Relaxed structures: P4/nmm LaOF(100) on R-3m LaSb5O12(10-14)

3 cells of LaOF(100) on 1 of LaSb5O12(10-14), with [011] along [1-210]; the film is strained by +3.0% and +0.5% in the plane and −1.4% along its normal. The learned potential PET-MAD placed the film on the substrate, for up to three pairs of terminations. DFT then relaxed up to 6 Å on each side of the interface, with the rest of the substrate held and the rest of the film rigid, and the same atoms of each slab alone.

The interface (27 F, 33 La, 99 O and 30 Sb atoms), relaxed in r2SCAN+rVV10:
189
Lattice="7.285 0 0 0 10.0328 0 0 0 51.84" pbc="T T F"
O 6.77 6.853 6.64
Sb 1.395 6.345 6.923
O 0.045 0.133 7.541
Sb 0.007 2.056 7.609
O 6.149 7.578 7.725
O 1.693 7.929 7.974
O 1.347 5.138 8.512
Sb 0.101 8.704 8.838
O 1.456 2.24 8.915
O 5.78 2.18 8.871
O 5.606 5.07 8.91
La 3.761 3.837 9.12
O 3.626 1.197 9.874
Sb 7.187 5.265 10.018
O 5.926 9.453 10.01
O 1.364 9.505 10.147
O 0.037 7.252 10.224
Sb 5.441 1.246 10.609
Sb 1.82 1.316 10.648
O 3.579 5.37 11.014
Sb 3.642 7.369 11.014
O 4.994 3.119 11.198
O 2.269 3.16 11.2
O 7.256 1.448 11.36
O 5.054 0.375 12.345
O 5.095 7.429 12.346
La 0.008 8.916 12.326
O 2.187 0.461 12.403
Sb 3.637 3.921 12.396
O 2.218 7.477 12.374
O 0 6.421 13.346
O 2.272 4.724 13.549
O 5.013 4.724 13.549
Sb 3.642 0.519 13.753
O 3.642 2.501 13.752
Sb 1.821 6.568 14.094
Sb 5.464 6.568 14.094
O 0 0.602 14.437
Sb 0 2.583 14.436
O 1.371 8.411 14.639
O 5.914 8.411 14.639
O 3.642 6.715 14.843
O 1.438 2.691 15.795
O 5.847 2.691 15.795
La 3.642 4.196 15.813
O 1.438 5.702 15.832
O 5.847 5.702 15.832
Sb 0 9.213 15.813
O 3.642 1.678 16.784
O 1.371 10.014 16.987
O 5.914 10.014 16.987
Sb 0 5.809 17.191
O 0 7.791 17.19
Sb 1.821 1.825 17.532
Sb 5.464 1.825 17.532
O 3.642 5.891 17.875
Sb 3.642 7.873 17.874
O 2.272 3.668 18.078
O 5.013 3.668 18.078
O 0 1.972 18.281
O 2.204 7.98 19.233
O 5.081 7.98 19.233
O 2.204 0.959 19.27
O 5.081 0.959 19.27
Sb 3.642 4.47 19.252
La 0 9.486 19.252
O 0 6.968 20.222
O 2.272 5.271 20.426
O 5.013 5.271 20.426
Sb 3.642 1.066 20.629
O 3.642 3.048 20.628
Sb 1.821 7.114 20.971
Sb 5.464 7.114 20.971
O 0 1.149 21.313
Sb 0 3.13 21.312
O 1.371 8.958 21.516
O 5.914 8.958 21.516
O 3.642 7.261 21.72
O 5.862 3.179 22.692
O 1.433 3.258 22.69
La 3.66 4.74 22.712
O 1.443 6.217 22.693
O 5.864 6.238 22.701
Sb 7.283 9.774 22.667
O 3.629 2.19 23.707
O 1.369 0.562 23.825
O 5.932 0.51 23.895
Sb 0.02 6.331 24.026
O 0.075 8.32 24.027
Sb 1.814 2.411 24.437
Sb 5.45 2.352 24.478
O 3.633 6.48 24.798
O 4.932 4.21 24.855
O 2.235 4.256 25.015
Sb 3.68 8.453 25.032
O 0 2.473 25.212
La 0.159 9.898 25.948
O 2.18 1.434 26.134
Sb 3.669 5.055 26.169
O 5.381 8.307 26.214
O 5.11 1.499 26.26
O 2.204 8.595 26.309
O 5.435 5.471 27.054
O 3.651 3.534 27.428
Sb 3.534 1.606 27.535
O 2.864 6.045 27.594
Sb 6.259 7.135 27.554
O 4.073 9.975 28.235
F 0.347 9.612 28.365
La 2.646 8.162 28.737
O 2.171 1.744 28.917
O 5.023 7.382 29.037
La 7.156 1.957 29.279
F 4.72 2.341 29.382
O 6.823 4.164 29.381
La 4.537 4.879 29.412
F 2.674 6.232 30.329
F 5.842 0.66 31.146
O 3.241 9.08 31.052
La 3.113 1.398 31.187
O 0.856 2.403 31.246
La 0.634 4.92 31.245
F 0.596 7.575 31.169
F 3.303 3.898 31.335
O 5.652 5.782 31.33
La 5.486 8.162 31.309
La 2.183 8.341 33.138
O 2.027 0.681 33.185
La 7.071 1.662 33.225
F 4.498 2.297 33.194
O 6.864 4.058 33.227
O 4.4 7.434 33.224
La 4.615 4.994 33.254
F 2.019 5.751 33.263
F 6.859 9.083 33.265
F 5.65 0.72 35.229
La 3.057 1.436 35.227
O 0.817 2.397 35.228
F 3.222 4.064 35.229
La 0.629 4.78 35.227
O 5.674 5.742 35.228
F 0.793 7.408 35.229
La 5.485 8.124 35.227
O 3.246 9.086 35.228
O 2.003 0.714 37.231
La 7.05 1.672 37.23
F 4.458 2.387 37.229
O 6.86 4.059 37.231
La 4.622 5.016 37.23
F 2.03 5.731 37.229
O 4.431 7.403 37.231
La 2.194 8.36 37.23
F 6.886 9.075 37.229
F 5.65 0.72 39.232
La 3.057 1.436 39.231
O 0.817 2.397 39.232
F 3.222 4.064 39.232
La 0.629 4.78 39.231
O 5.674 5.742 39.232
F 0.793 7.408 39.232
La 5.485 8.124 39.231
O 3.246 9.086 39.232
O 1.993 0.702 41.238
La 7.048 1.649 41.194
F 4.442 2.371 41.241
O 6.849 4.046 41.238
La 4.619 4.994 41.194
F 2.013 5.715 41.241
O 4.421 7.391 41.238
La 2.191 8.338 41.194
F 6.87 9.059 41.241
F 5.634 0.707 43.235
F 3.206 4.051 43.235
F 0.778 7.396 43.235
La 3.01 1.415 43.336
O 0.77 2.36 43.256
La 0.581 4.759 43.336
O 5.627 5.704 43.256
La 5.438 8.103 43.336
O 3.199 9.048 43.256
La 6.991 1.615 45.119
La 4.562 4.959 45.119
La 2.134 8.303 45.119
O 1.832 0.583 45.193
F 4.417 2.357 45.162
O 6.689 3.927 45.193
F 1.989 5.701 45.162
O 4.261 7.272 45.193
F 6.846 9.046 45.162

The strained slab of P4/nmm LaOF(100) alone (27 F, 27 La and 27 O atoms), relaxed in r2SCAN+rVV10:
81
Lattice="7.285 0 0 0 10.0328 0 0 0 30.24" pbc="T T F"
O 1.839 0.575 7.16
F 4.452 2.351 7.207
O 6.696 3.919 7.16
F 2.023 5.695 7.207
O 4.268 7.263 7.16
F 6.88 9.039 7.207
La 7.002 1.596 7.27
La 4.573 4.94 7.27
La 2.145 8.284 7.27
La 3.019 1.405 9.019
La 0.59 4.749 9.019
La 5.447 8.093 9.019
F 5.65 0.689 9.13
O 0.791 2.355 9.104
F 3.221 4.033 9.13
O 5.647 5.699 9.104
F 0.793 7.378 9.13
O 3.219 9.043 9.104
O 1.985 0.676 11.113
F 4.437 2.348 11.114
O 6.841 4.02 11.113
F 2.009 5.692 11.114
O 4.413 7.364 11.113
F 6.866 9.037 11.114
La 7.041 1.624 11.152
La 4.613 4.969 11.152
La 2.185 8.313 11.152
F 5.652 0.703 13.117
La 3.059 1.419 13.116
O 0.819 2.38 13.116
F 3.224 4.047 13.117
La 0.631 4.763 13.116
O 5.676 5.724 13.116
F 0.795 7.391 13.117
La 5.488 8.107 13.116
O 3.248 9.069 13.116
O 2.005 0.697 15.119
La 7.052 1.655 15.118
F 4.46 2.369 15.117
O 6.862 4.041 15.119
La 4.624 4.999 15.118
F 2.032 5.714 15.117
O 4.433 7.385 15.119
La 2.196 8.343 15.118
F 6.888 9.058 15.117
F 5.652 0.703 17.121
La 3.059 1.419 17.119
O 0.819 2.38 17.12
F 3.224 4.047 17.121
La 0.631 4.763 17.119
O 5.676 5.724 17.12
F 0.795 7.391 17.121
La 5.488 8.107 17.119
O 3.248 9.069 17.12
O 1.995 0.685 19.126
La 7.05 1.632 19.082
F 4.444 2.354 19.129
O 6.851 4.029 19.126
La 4.621 4.976 19.082
F 2.015 5.698 19.129
O 4.423 7.373 19.126
La 2.193 8.321 19.082
F 6.872 9.042 19.129
F 5.636 0.69 21.123
O 0.772 2.342 21.144
F 3.208 4.034 21.123
O 5.629 5.687 21.144
F 0.78 7.378 21.123
O 3.201 9.031 21.144
La 3.012 1.397 21.225
La 0.583 4.742 21.225
La 5.44 8.086 21.225
La 6.993 1.598 23.008
La 4.565 4.942 23.008
La 2.136 8.286 23.008
O 1.835 0.566 23.081
F 4.419 2.34 23.05
O 6.691 3.91 23.081
F 1.991 5.684 23.05
O 4.263 7.254 23.081
F 6.848 9.028 23.05
